Relaxed structures from a DFT study of these cases:
- an O vacancy with added 2 F near the interface of HfO2/SiO2 on Si0.75Ge0.25(001) strained to Si
- an O vacancy near the interface of HfO2/SiO2 on Si0.75Ge0.25(001) strained to Si

They can include metastable forms and reference structures, such as a clean host or a free molecule. Learned potentials proposed many of the starting structures, and made any amorphous part.

A periodic cell (F2Ge22H4Hf33O129Si100, charge +1, net moment 1 μB), relaxed in r2SCAN:
290
Lattice="10.8885 0 0 0 10.8885 0 1.0626 -0.3853 38.1647" pbc="T T T"
O 2.854 2.778 0.095
O 8.327 8.146 0.143
Si 4.059 3.878 0.203
Si 9.488 9.284 0.181
Si 1.603 1.763 0.312
Si 2.012 7.067 0.27
Si 4.088 9.402 0.252
Si 7.219 6.989 0.385
Si 7.516 1.814 0.462
Si 9.162 3.584 0.461
Ge 2.844 0.067 1.527
Si 0.263 8.154 1.484
Si 8.529 0.068 1.622
Si 5.695 2.79 1.593
Si 3.082 5.52 1.627
Ge 5.603 8.197 1.619
Ge 8.323 5.396 1.722
Ge 0.076 2.77 1.76
Si 4.313 1.387 2.911
Si 9.829 6.802 2.935
Ge 7.036 9.628 2.948
Ge 1.573 4.224 2.976
Si 1.536 9.533 2.951
Si 6.933 4.102 3.117
Si 4.349 6.821 3.09
Si 9.778 1.306 3.161
Ge 2.951 2.747 4.345
Ge 8.422 8.172 4.334
Si 5.629 0.055 4.363
Si 8.36 2.727 4.418
Si 0.214 5.518 4.426
Si 2.927 8.213 4.356
Si 0.276 -0.033 4.452
Si 5.665 5.485 4.493
Si 6.993 1.379 5.738
Si 1.586 6.863 5.736
Si 4.302 9.56 5.75
Si 1.605 1.377 5.781
Si 4.28 4.116 5.762
Si 9.75 4.106 5.764
Si 7.057 6.84 5.796
Si 9.762 9.531 5.753
Ge 8.377 0.014 7.126
Si 0.231 2.741 7.143
Ge 5.628 2.729 7.138
Ge 2.928 5.489 7.15
Si 5.678 8.203 7.146
Si 2.982 0.054 7.151
Si 8.419 5.483 7.153
Ge 0.2 8.16 7.16
Si 9.758 1.383 8.508
Si 1.569 4.107 8.527
Ge 7.016 4.131 8.525
Si 4.344 6.826 8.524
Si 7.027 9.542 8.537
Ge 1.591 9.578 8.525
Si 4.304 1.382 8.571
Si 9.734 6.809 8.571
Si 5.706 0.033 9.908
Si 11.058 0.014 9.905
Ge 8.376 2.709 9.943
Si 2.97 2.804 9.902
Si 11.108 5.449 9.91
Si 5.649 5.472 9.947
Ge 2.987 8.18 9.94
Si 8.381 8.197 9.926
Si 1.573 1.403 11.128
Si 9.733 4.125 11.261
Si 1.57 6.801 11.277
Si 7.014 6.84 11.269
Si 4.399 9.566 11.266
Si 9.714 9.552 11.339
Si 7.01 1.342 11.369
Si 4.332 4.118 11.366
Ge 2.986 0.108 12.505
Ge 11.065 2.662 12.551
Si 11.134 8.182 12.647
Si 2.958 5.545 12.681
Ge 8.395 5.514 12.678
Ge 5.717 8.201 12.738
Si 8.345 -0.015 12.781
Si 5.707 2.728 12.763
Si 1.666 9.587 13.847
Ge 1.573 4.06 13.888
Si 4.296 1.331 14.076
Si 9.765 1.318 14.058
Si 7.088 4.129 14.114
Si 9.815 6.863 14.072
Si 4.221 6.97 14.131
Ge 7.047 9.543 14.342
F 4.359 4.13 14.949
Si 0.525 0.132 15.272
Si 2.624 2.472 15.265
Si 8.744 2.976 15.346
Si 10.959 5.209 15.257
Si 5.406 5.334 15.287
Si 3.264 8.79 15.363
Si 5.069 10.431 15.408
Si 8.38 7.932 15.617
O 1.546 1.321 15.698
O 9.854 4.103 15.817
F 7.232 6.807 15.863
H 0.842 5.823 16.357
O 8.163 2.218 16.666
O 2.946 3.183 16.672
O 11.167 10.194 16.669
H 5.328 -0.029 16.812
O 2.475 8.652 16.82
O 5.241 5.535 16.89
O 8.95 8.137 17.131
Si 1.281 9.38 17.682
O 6.417 3.541 18.023
O 10.03 5.944 18.15
Si 7.82 2.738 18.17
Si 2.552 3.403 18.209
O 1.026 3.996 18.285
Si 5.315 4.701 18.275
Si 9.808 7.53 18.393
O 11.244 8.277 18.421
O 9.172 3.519 18.653
O 3.799 4.321 18.742
Si 10.46 4.524 18.836
O 1.981 10.339 18.774
O 2.697 1.991 18.948
O 7.429 1.514 19.123
O 5.968 5.582 19.459
Si 2.041 0.76 19.741
O 8.993 7.759 19.796
O 11.403 1.227 20.057
O 6.616 10.085 20.141
Si 7.483 0.559 20.42
O 10.671 4.78 20.401
O 9.073 0.253 20.62
Si 6.366 5.189 20.985
O 2.865 0.494 21.093
Si 10.343 1.018 21.235
O 7.802 4.521 21.263
Si 9.172 7.999 21.399
Hf 5.966 8.807 21.48
O 5.249 4.156 21.584
O 6.359 6.664 21.681
O 10.352 8.952 21.745
O 7.018 1.231 21.803
O 3.216 5.745 21.83
Hf 9.684 4.458 22.018
O 4.121 8.22 22.045
O 10.006 2.417 22.06
O 9.288 6.585 22.244
O 7.829 8.584 22.214
O 2.832 3.121 22.332
O 1.522 7.689 22.321
Si 3.859 4.353 22.356
O 10.991 0.272 22.52
Si 2.985 7.175 22.537
O 5.357 10.277 22.745
Hf 3.124 1.016 22.988
O 11.27 4.812 23.314
Hf 0.666 9.225 23.299
Hf 7.557 6.639 23.503
O 2.554 9.934 23.483
Hf 6.551 0.85 23.7
O 4.882 1.961 23.759
O 1.558 1.803 23.905
O 3.816 4.591 24.013
O 6.447 5.005 23.977
Hf 10.405 1.529 24.137
O 8.837 4.863 24.115
O 8.381 1.979 24.162
O 3.324 7.196 24.212
O 5.856 7.613 24.209
Hf 1.821 3.82 24.34
Hf 4.416 9.182 24.296
O 11.439 7.818 24.83
Hf 10.409 6.025 24.904
O 10.61 10.591 24.907
O 8.712 7.45 24.953
Hf 5.015 5.914 25.144
O 6.196 10.143 25.054
O 3.692 0.337 25.217
Hf 7.478 3.602 25.173
O 10.973 3.073 25.425
O 1.36 5.472 25.635
O 6.561 1.665 25.713
Hf 4.523 2.197 25.893
O 2.694 3.002 26.063
O 5.567 4.007 26.09
Hf 2.136 7.309 26.173
O 3.696 8.765 26.197
O 6.682 6.26 26.481
O 3.74 6.015 26.671
O 8.578 9.76 26.688
O 9.765 5.983 26.775
Hf 6.793 -0.256 26.919
Hf 8.275 7.579 26.947
O 1.431 0.767 27.013
O 1.259 9.11 27.031
Hf 10.496 10.407 26.956
O 7.975 3.747 27.066
Hf 2.995 10.466 27.065
O 9.901 1.443 27.189
Hf 0.917 2.707 27.318
O 4.671 0.874 27.515
O 6.473 8.799 27.714
Hf 6.489 4.906 28.05
O 1.923 6.892 28.234
O 9.954 7.936 28.18
O 7.247 1.119 28.353
O 10.368 3.902 28.365
Hf 8.855 2.484 28.533
O 2.221 3.78 28.481
O 4.885 3.648 28.605
Hf 3.357 5.461 28.65
O 8 6.162 28.711
Hf 9.932 5.844 28.909
O 5.204 6.372 29.009
O 2.749 9.708 29.024
O 10.597 10.323 29.039
Hf 0.814 8.501 29.135
Hf 5.579 1.866 29.358
O 0.905 1.856 29.51
Hf 5.75 8.311 29.545
O 7.277 3.458 29.561
O 5.39 10.464 29.815
O 3.713 1.491 30.059
O 11.046 6.928 30.277
O 9.256 1.87 30.433
Hf 2.341 2.954 30.356
O 2.89 5.1 30.541
O 7.368 8.193 30.524
Hf 10.881 0.48 30.743
Hf 3.587 10.345 30.673
O 9.517 4.655 30.895
O 4.383 8.451 31.045
O 0.907 9.351 31.045
O 5.836 2.488 31.394
Hf 7.91 3.229 31.545
O 1.932 0.845 31.763
O 1.038 3.677 31.808
Si 10.559 4.492 32.108
Si 7.693 8.397 32.092
O 3.484 3.366 32.231
O 7.059 4.917 32.226
Hf 11.145 7.854 32.286
O 9.864 0.082 32.437
O 2.374 7.199 32.417
O 9.153 7.838 32.371
O 7.439 9.945 32.465
Hf 2.494 5.171 32.606
Si 4.816 2.587 32.665
O 7.789 1.7 32.797
O 11.214 5.8 32.781
O 6.481 7.581 32.909
O 3.201 9.825 32.859
Si 8.389 0.236 33.072
Si 2.737 0.462 33.145
O 4.248 1.109 33.056
O 4.707 5.929 33.097
Hf 4.039 7.938 33.104
O 9.741 3.572 33.211
Si 6.357 5.928 33.236
O 5.431 3.311 33.996
O 11.197 8.708 34.084
O 1.916 0.769 34.468
O 2.416 5.173 34.576
O 8.246 0.047 34.7
O 7.172 5.83 34.652
Si 9.964 3.423 34.864
O 3.403 7.593 34.974
O 11.492 2.876 35.213
O 8.779 2.495 35.424
O 9.627 4.901 35.417
O 9.252 7.46 35.401
O 3.476 2.54 35.492
Si 5.103 2.791 35.516
Si 10.754 8.125 35.507
Si 1.944 1.959 35.572
Si 8.48 6.05 35.596
Si 2.426 6.43 35.584
Si 7.792 1.227 35.698
O 6.18 1.56 35.672
O 11.812 6.966 35.898
O 5.441 3.792 36.77
O 10.81 9.211 36.756
O 1.851 1.275 37.046
O 2.846 5.854 37.059
O 7.87 5.978 37.108
O 8.114 0.757 37.208
H 5.801 9.59 37.212
H 10.743 3.654 37.324
O 4.038 7.913 37.962

A periodic cell (F2Ge22H4Hf33O129Si100, charge +2), relaxed in HSE06:
290
Lattice="10.8885 0 0 0 10.8885 0 1.0626 -0.3853 38.1647" pbc="T T T"
O 2.847 2.759 0.129
Si 4.052 3.854 0.225
O 8.318 8.135 0.181
Si 9.483 9.265 0.206
Si 1.599 1.74 0.328
Si 2.007 7.058 0.283
Si 4.076 9.388 0.268
Si 7.21 6.978 0.404
Si 7.505 1.797 0.486
Si 9.14 3.559 0.488
Ge 2.833 0.05 1.535
Si 0.255 8.131 1.49
Si 8.522 0.048 1.63
Si 5.683 2.769 1.606
Si 3.077 5.505 1.629
Ge 5.587 8.175 1.624
Ge 8.306 5.379 1.731
Ge 0.064 2.743 1.762
Si 4.302 1.366 2.921
Si 9.822 6.779 2.939
Ge 1.559 4.209 2.974
Si 1.525 9.512 2.956
Ge 7.021 9.611 2.951
Si 6.918 4.082 3.127
Si 4.339 6.798 3.102
Si 9.768 1.283 3.171
Ge 2.933 2.729 4.325
Ge 8.412 8.15 4.31
Si 5.614 0.034 4.354
Si 8.348 2.705 4.411
Si 0.203 5.497 4.413
Si 2.915 8.193 4.35
Si 5.654 5.464 4.5
Si 0.266 10.831 4.452
Si 6.974 1.359 5.728
Si 1.568 6.844 5.726
Si 4.289 9.54 5.742
Si 9.743 9.506 5.743
Si 1.597 1.359 5.772
Si 4.257 4.092 5.755
Si 9.74 4.086 5.753
Si 7.06 6.823 5.787
Si 2.972 0.037 7.135
Ge 8.357 -0.009 7.099
Si 0.214 2.717 7.119
Ge 5.605 2.703 7.116
Ge 2.905 5.469 7.124
Si 8.415 5.461 7.138
Ge 11.069 8.135 7.137
Si 5.677 8.187 7.115
Si 9.741 1.355 8.479
Si 1.546 4.083 8.506
Ge 6.998 4.108 8.501
Si 4.345 6.804 8.474
Si 7.007 9.529 8.524
Ge 1.569 9.56 8.5
Si 4.292 1.357 8.566
Si 9.724 6.787 8.564
Si 5.695 0.013 9.907
Si 11.033 -0.005 9.869
Ge 8.353 2.674 9.899
Si 2.942 2.779 9.872
Si 11.1 5.428 9.895
Si 5.623 5.453 9.898
Ge 3.012 8.174 9.867
Si 8.358 8.176 9.896
Si 1.543 1.379 11.097
Si 9.709 4.084 11.223
Si 1.637 6.775 11.201
Si 6.963 6.832 11.228
Si 4.314 4.098 11.319
Si 9.686 9.531 11.301
Si 4.365 9.56 11.259
Si 7.003 1.324 11.371
Ge 2.944 0.096 12.483
Ge 11.037 2.634 12.507
Si 11.208 8.191 12.503
Ge 8.278 5.438 12.608
Si 5.644 2.707 12.728
Si 2.973 5.511 12.659
Ge 5.65 8.151 12.725
Si 8.355 -0.026 12.782
Si 10.03 6.593 13.691
Ge 1.582 4.019 13.833
Si 1.633 9.582 13.852
Si 4.248 1.343 14.055
Si 9.76 1.321 14.054
Si 7 4.048 14.13
Si 4.165 6.932 14.174
Ge 6.863 9.632 14.297
F 9.361 7.835 14.997
Si 2.617 2.484 15.241
Si 10.957 5.13 15.208
Si 0.518 0.166 15.271
Si 8.704 2.937 15.345
Si 5.664 5.594 15.351
Si 3.185 8.773 15.392
Si 4.936 10.463 15.435
O 1.558 1.342 15.721
O 9.783 4.112 15.755
F 7.206 6.756 15.764
Si 8.026 8.224 15.926
H 0.716 5.888 16.293
O 3.009 3.336 16.555
O 8.166 2.179 16.671
O 11.106 10.233 16.653
H 5.271 -0.015 16.825
O 2.373 8.647 16.828
O 5.239 5.505 16.887
O 8.623 8.131 17.387
Si 1.19 9.406 17.688
O 6.452 3.544 17.99
Si 2.553 3.438 18.119
Si 7.845 2.72 18.179
O 1.039 4.065 18.209
O 9.983 5.968 18.164
Si 5.341 4.669 18.302
O 11.095 8.324 18.371
Si 9.707 7.522 18.508
O 9.201 3.518 18.6
O 2.635 1.969 18.74
O 3.819 4.288 18.712
Si 10.466 4.539 18.831
O 1.898 10.344 18.778
O 7.434 1.52 19.139
O 5.988 5.571 19.455
Si 2.029 0.81 19.689
O 8.969 7.728 19.92
O 11.419 1.314 20.051
O 6.668 10.072 20.151
Si 7.518 0.55 20.438
O 10.678 4.768 20.387
O 9.118 0.287 20.595
O 2.911 0.594 21.002
Si 6.396 5.21 21.003
Si 10.372 1.058 21.238
O 7.827 4.535 21.242
Si 9.172 8.013 21.512
Hf 5.979 8.819 21.517
O 5.258 4.2 21.584
O 6.407 6.685 21.676
O 7.054 1.212 21.816
O 3.209 5.771 21.83
O 10.344 8.981 21.806
O 4.133 8.218 21.942
Hf 9.699 4.479 22.043
O 10.015 2.44 22.068
O 2.859 3.15 22.313
O 9.31 6.593 22.318
O 1.542 7.737 22.305
O 7.834 8.595 22.301
Si 3.866 4.391 22.358
O 11.037 0.304 22.501
Si 3.003 7.216 22.518
O 5.364 10.285 22.765
Hf 3.143 1.052 22.937
O 11.273 4.815 23.322
Hf 0.704 9.258 23.32
O 2.6 9.975 23.439
Hf 7.555 6.663 23.559
Hf 6.57 0.853 23.722
O 4.881 1.947 23.757
O 1.591 1.829 23.883
O 3.822 4.621 24.007
O 6.454 5.021 23.985
Hf 10.434 1.553 24.142
O 8.844 4.865 24.128
O 8.4 1.984 24.176
O 3.344 7.251 24.189
O 5.852 7.635 24.211
Hf 4.419 9.232 24.348
Hf 1.839 3.84 24.359
O 11.46 7.84 24.831
Hf 10.415 6.046 24.914
O 10.647 10.619 24.906
O 8.73 7.457 24.982
O 6.219 10.161 25.073
O 3.71 0.322 25.25
Hf 7.48 3.612 25.191
Hf 5.02 5.925 25.159
O 11.005 3.072 25.429
O 1.37 5.493 25.625
O 6.565 1.683 25.705
Hf 4.526 2.191 25.897
O 2.707 3.015 26.063
O 5.566 4.013 26.088
Hf 2.143 7.322 26.193
O 3.699 8.776 26.224
O 6.695 6.264 26.478
O 3.74 6.032 26.672
O 8.605 9.774 26.701
O 9.792 6 26.788
Hf 6.82 -0.25 26.945
O 1.454 0.778 27.03
Hf 8.294 7.587 26.98
Hf 10.52 10.435 26.97
O 7.975 3.754 27.078
O 1.27 9.123 27.052
Hf 3.006 10.473 27.113
O 9.924 1.463 27.206
Hf 0.929 2.714 27.343
O 4.686 0.896 27.526
O 6.51 8.809 27.734
Hf 6.503 4.92 28.064
O 1.934 6.901 28.24
O 9.961 7.932 28.211
O 7.258 1.138 28.357
O 10.378 3.913 28.374
O 2.239 3.781 28.491
Hf 8.866 2.498 28.553
O 4.904 3.672 28.622
Hf 3.369 5.467 28.664
O 8.013 6.174 28.712
Hf 9.948 5.852 28.93
O 5.21 6.39 29.007
O 10.614 10.33 29.039
O 2.755 9.717 29.059
Hf 0.82 8.508 29.156
Hf 5.592 1.886 29.371
O 0.915 1.865 29.524
O 7.291 3.466 29.576
Hf 5.768 8.323 29.567
O 5.403 10.467 29.805
O 3.731 1.502 30.069
O 11.064 6.926 30.288
O 9.26 1.87 30.44
Hf 2.352 2.961 30.373
O 2.896 5.097 30.545
O 7.379 8.198 30.548
Hf 3.619 10.361 30.697
Hf 10.887 0.481 30.756
O 9.535 4.646 30.922
O 4.412 8.472 31.068
O 0.879 9.352 31.058
O 5.851 2.49 31.41
Hf 7.922 3.233 31.569
O 1.942 0.84 31.767
O 1.058 3.681 31.826
Si 10.578 4.488 32.133
Si 7.709 8.4 32.114
O 3.502 3.376 32.232
O 7.069 4.916 32.253
Hf 11.153 7.853 32.31
O 9.874 0.094 32.447
O 2.394 7.205 32.429
O 9.166 7.838 32.383
O 7.459 9.946 32.483
Hf 2.512 5.18 32.621
Si 4.824 2.588 32.675
O 7.806 1.701 32.809
O 11.235 5.8 32.788
O 6.5 7.584 32.928
O 3.211 9.831 32.866
O 4.248 1.109 33.045
Si 8.403 0.239 33.088
O 4.727 5.943 33.113
Hf 4.054 7.943 33.129
Si 2.74 0.464 33.154
O 9.768 3.572 33.239
Si 6.374 5.934 33.257
O 5.425 3.299 34.015
O 11.195 8.699 34.108
O 1.918 0.773 34.471
O 2.431 5.184 34.585
O 8.259 0.048 34.712
O 7.185 5.834 34.671
Si 9.98 3.415 34.892
O 3.418 7.596 34.99
O 11.505 2.87 35.247
O 8.799 2.48 35.441
O 9.627 4.887 35.445
O 9.267 7.444 35.427
O 3.485 2.517 35.511
Si 5.108 2.773 35.533
Si 10.762 8.116 35.532
Si 1.952 1.945 35.593
Si 8.488 6.042 35.62
Si 2.442 6.433 35.599
Si 7.803 1.222 35.713
O 6.194 1.552 35.677
O 11.831 6.969 35.914
O 5.44 3.762 36.796
O 10.809 9.192 36.786
O 1.862 1.247 37.057
O 2.853 5.851 37.07
O 7.87 5.973 37.125
O 8.11 0.755 37.226
H 5.798 9.577 37.234
H 10.713 3.623 37.347
O 4.017 7.913 37.982

A periodic cell (F2Ge22H4Hf33O129Si100, charge +1, net moment 1 μB), relaxed in HSE06:
290
Lattice="10.8885 0 0 0 10.8885 0 1.0626 -0.3853 38.1647" pbc="T T T"
O 2.846 2.753 0.113
Si 4.049 3.85 0.229
O 8.317 8.128 0.166
Si 9.48 9.261 0.208
Si 1.599 1.735 0.332
Si 2.004 7.055 0.288
Si 4.075 9.382 0.271
Si 7.208 6.974 0.407
Si 7.502 1.792 0.491
Si 9.138 3.554 0.491
Ge 2.832 0.044 1.536
Si 0.252 8.127 1.491
Si 8.517 0.042 1.632
Si 5.679 2.763 1.607
Si 3.071 5.499 1.629
Ge 5.585 8.171 1.627
Ge 8.305 5.375 1.731
Ge 0.063 2.739 1.764
Si 4.3 1.361 2.924
Si 9.82 6.775 2.941
Ge 1.557 4.204 2.979
Si 1.522 9.507 2.957
Ge 7.02 9.605 2.957
Si 6.915 4.076 3.126
Si 4.334 6.791 3.101
Si 9.765 1.277 3.17
Ge 2.933 2.724 4.329
Ge 8.412 8.145 4.315
Si 5.613 0.029 4.357
Si 8.344 2.698 4.41
Si 0.201 5.493 4.416
Si 2.911 8.186 4.351
Si 5.649 5.455 4.495
Si 0.262 10.824 4.451
Si 6.973 1.354 5.732
Si 1.565 6.839 5.729
Si 4.286 9.533 5.742
Si 9.742 9.503 5.748
Si 1.594 1.352 5.769
Si 4.258 4.086 5.76
Si 9.735 4.079 5.752
Si 7.053 6.812 5.78
Si 2.968 0.032 7.132
Ge 8.356 -0.012 7.105
Si 0.213 2.711 7.115
Ge 5.604 2.695 7.123
Ge 2.905 5.465 7.127
Si 8.402 5.45 7.132
Ge 11.066 8.13 7.141
Si 5.676 8.176 7.109
Si 9.743 1.357 8.484
Si 1.544 4.074 8.501
Ge 6.997 4.097 8.51
Si 4.348 6.798 8.476
Si 7.004 9.516 8.518
Ge 1.569 9.558 8.501
Si 4.287 1.346 8.567
Si 9.706 6.779 8.553
Si 5.69 -0.008 9.9
Si 11.033 -0.009 9.871
Ge 8.358 2.669 9.914
Si 2.939 2.773 9.871
Si 5.622 5.443 9.903
Si 11.077 5.415 9.871
Ge 3.019 8.176 9.862
Si 8.349 8.168 9.897
Si 1.543 1.375 11.102
Si 1.614 6.768 11.15
Si 9.706 4.093 11.241
Si 6.96 6.825 11.234
Si 4.308 4.085 11.322
Si 4.376 9.542 11.274
Si 9.682 9.527 11.298
Si 7.003 1.295 11.358
Ge 2.959 0.099 12.484
Ge 11.032 2.627 12.516
Si 11.221 8.188 12.474
Ge 8.273 5.447 12.632
Si 2.939 5.526 12.61
Si 5.674 2.693 12.71
Ge 5.639 8.114 12.748
Si 8.342 -0.055 12.793
Si 10.029 6.631 13.698
Ge 1.594 4.021 13.819
Si 1.637 9.581 13.837
Si 4.281 1.338 14.053
Si 9.741 1.316 14.06
Si 6.953 4.077 14.126
Si 4.138 6.866 14.154
Ge 6.901 9.55 14.321
F 9.509 7.94 14.99
Si 2.649 2.498 15.229
Si 10.951 5.127 15.181
Si 0.531 0.175 15.259
Si 8.667 2.963 15.315
Si 5.18 5.136 15.288
Si 3.196 8.737 15.354
Si 4.958 10.421 15.403
O 1.576 1.352 15.689
O 9.78 4.109 15.73
F 7.519 6.679 15.801
Si 8.11 8.148 15.917
H 0.71 5.867 16.279
O 2.987 3.324 16.581
O 8.134 2.228 16.664
O 11.15 10.251 16.659
H 5.254 -0.062 16.805
O 2.4 8.641 16.813
O 5.25 5.503 16.884
O 8.717 8.249 17.39
Si 1.237 9.414 17.674
Si 2.545 3.46 18.135
O 6.418 3.535 18.076
Si 7.834 2.75 18.174
O 1.029 4.081 18.227
O 10 6.014 18.168
Si 5.323 4.702 18.292
O 11.157 8.349 18.412
Si 9.746 7.577 18.499
O 9.184 3.563 18.6
O 3.799 4.32 18.733
O 2.636 2.002 18.785
Si 10.456 4.575 18.818
O 1.958 10.354 18.764
O 7.492 1.52 19.133
O 5.963 5.605 19.462
Si 2.04 0.81 19.683
O 8.998 7.756 19.921
O 11.415 1.279 20.044
O 6.666 10.09 20.153
Si 7.524 0.567 20.433
O 10.663 4.789 20.385
O 9.113 0.269 20.643
O 2.907 0.596 21.014
Si 6.381 5.22 20.99
Si 10.379 1.05 21.24
O 7.815 4.554 21.257
Si 9.175 8.019 21.511
Hf 5.985 8.822 21.495
O 5.255 4.204 21.591
O 6.389 6.689 21.687
O 7.043 1.238 21.806
O 3.213 5.783 21.84
O 10.333 8.991 21.849
Hf 9.694 4.483 22.027
O 4.143 8.236 22.017
O 10.024 2.44 22.066
O 2.847 3.163 22.321
O 9.31 6.598 22.323
O 1.545 7.747 22.319
O 7.825 8.593 22.294
Si 3.864 4.397 22.359
O 11.061 0.315 22.509
Si 3.001 7.219 22.54
O 5.386 10.284 22.757
Hf 3.132 1.06 22.935
O 11.266 4.818 23.325
Hf 0.706 9.268 23.335
Hf 7.549 6.654 23.549
O 2.603 9.986 23.452
Hf 6.568 0.862 23.706
O 4.875 1.949 23.752
O 1.591 1.841 23.897
O 3.822 4.622 24.012
O 6.45 5.016 23.998
Hf 10.434 1.563 24.136
O 8.839 4.869 24.133
O 8.4 1.99 24.175
O 3.334 7.241 24.211
O 5.853 7.623 24.236
Hf 4.429 9.223 24.328
Hf 1.836 3.849 24.358
O 11.455 7.846 24.842
Hf 10.41 6.051 24.908
O 10.643 10.63 24.91
O 8.719 7.456 24.981
O 6.219 10.166 25.066
Hf 7.481 3.614 25.195
Hf 5.019 5.923 25.169
O 3.712 0.33 25.257
O 11 3.078 25.434
O 1.363 5.499 25.627
O 6.562 1.687 25.699
Hf 4.523 2.193 25.89
O 2.706 3.023 26.067
O 5.567 4.014 26.103
Hf 2.143 7.326 26.194
O 3.698 8.781 26.216
O 6.692 6.266 26.494
O 3.737 6.032 26.682
O 8.605 9.776 26.7
O 9.785 6.003 26.786
Hf 6.822 -0.244 26.933
O 1.454 0.781 27.033
Hf 8.292 7.587 26.976
Hf 10.521 10.438 26.97
O 7.974 3.756 27.085
O 1.271 9.128 27.054
Hf 3.011 10.477 27.106
O 9.924 1.465 27.212
Hf 0.929 2.717 27.34
O 4.686 0.905 27.529
O 6.503 8.82 27.733
Hf 6.502 4.921 28.072
O 1.933 6.905 28.245
O 9.962 7.935 28.208
O 7.256 1.141 28.354
O 10.378 3.915 28.375
O 2.235 3.786 28.494
Hf 8.866 2.5 28.555
O 4.9 3.681 28.639
Hf 3.369 5.47 28.669
O 8.014 6.174 28.719
Hf 9.948 5.856 28.927
O 5.209 6.397 29.014
O 10.613 10.332 29.042
O 2.759 9.719 29.058
Hf 0.82 8.51 29.155
Hf 5.59 1.885 29.371
O 0.913 1.868 29.528
O 7.289 3.465 29.58
Hf 5.764 8.331 29.564
O 5.402 10.477 29.814
O 3.727 1.505 30.07
O 11.061 6.929 30.288
O 9.259 1.87 30.442
Hf 2.35 2.964 30.373
O 2.891 5.1 30.549
O 7.375 8.204 30.545
Hf 3.614 10.365 30.699
Hf 10.886 0.483 30.757
O 9.534 4.645 30.923
O 4.41 8.477 31.069
O 0.881 9.354 31.059
O 5.848 2.489 31.412
Hf 7.921 3.233 31.571
O 1.94 0.839 31.769
O 1.056 3.68 31.83
Si 10.576 4.487 32.135
Si 7.707 8.4 32.111
O 3.501 3.378 32.233
O 7.066 4.917 32.251
Hf 11.151 7.854 32.311
O 9.872 0.093 32.447
O 2.391 7.205 32.429
O 9.163 7.838 32.376
O 7.458 9.945 32.483
Hf 2.508 5.18 32.624
Si 4.822 2.589 32.677
O 7.804 1.699 32.808
O 11.233 5.8 32.788
O 6.499 7.584 32.926
O 3.208 9.831 32.869
O 4.245 1.109 33.043
Si 8.402 0.239 33.09
O 4.725 5.944 33.112
Hf 4.05 7.943 33.13
Si 2.737 0.464 33.156
O 9.765 3.572 33.24
Si 6.372 5.934 33.257
O 5.423 3.299 34.016
O 11.188 8.701 34.106
O 1.914 0.772 34.471
O 2.432 5.185 34.585
O 8.256 0.047 34.712
O 7.183 5.834 34.669
Si 9.977 3.414 34.895
O 3.414 7.596 34.988
O 11.503 2.869 35.243
O 8.794 2.479 35.436
O 9.624 4.887 35.442
O 9.263 7.444 35.42
O 3.482 2.516 35.503
Si 5.106 2.772 35.537
Si 10.757 8.118 35.532
Si 1.949 1.943 35.596
Si 8.484 6.042 35.623
Si 2.438 6.434 35.601
Si 7.8 1.221 35.716
O 6.191 1.549 35.672
O 11.826 6.967 35.903
O 5.438 3.76 36.794
O 10.807 9.19 36.785
O 1.861 1.244 37.056
O 2.847 5.851 37.069
O 7.865 5.972 37.124
O 8.11 0.754 37.224
H 5.795 9.569 37.234
H 10.703 3.609 37.344
O 4.019 7.905 37.977
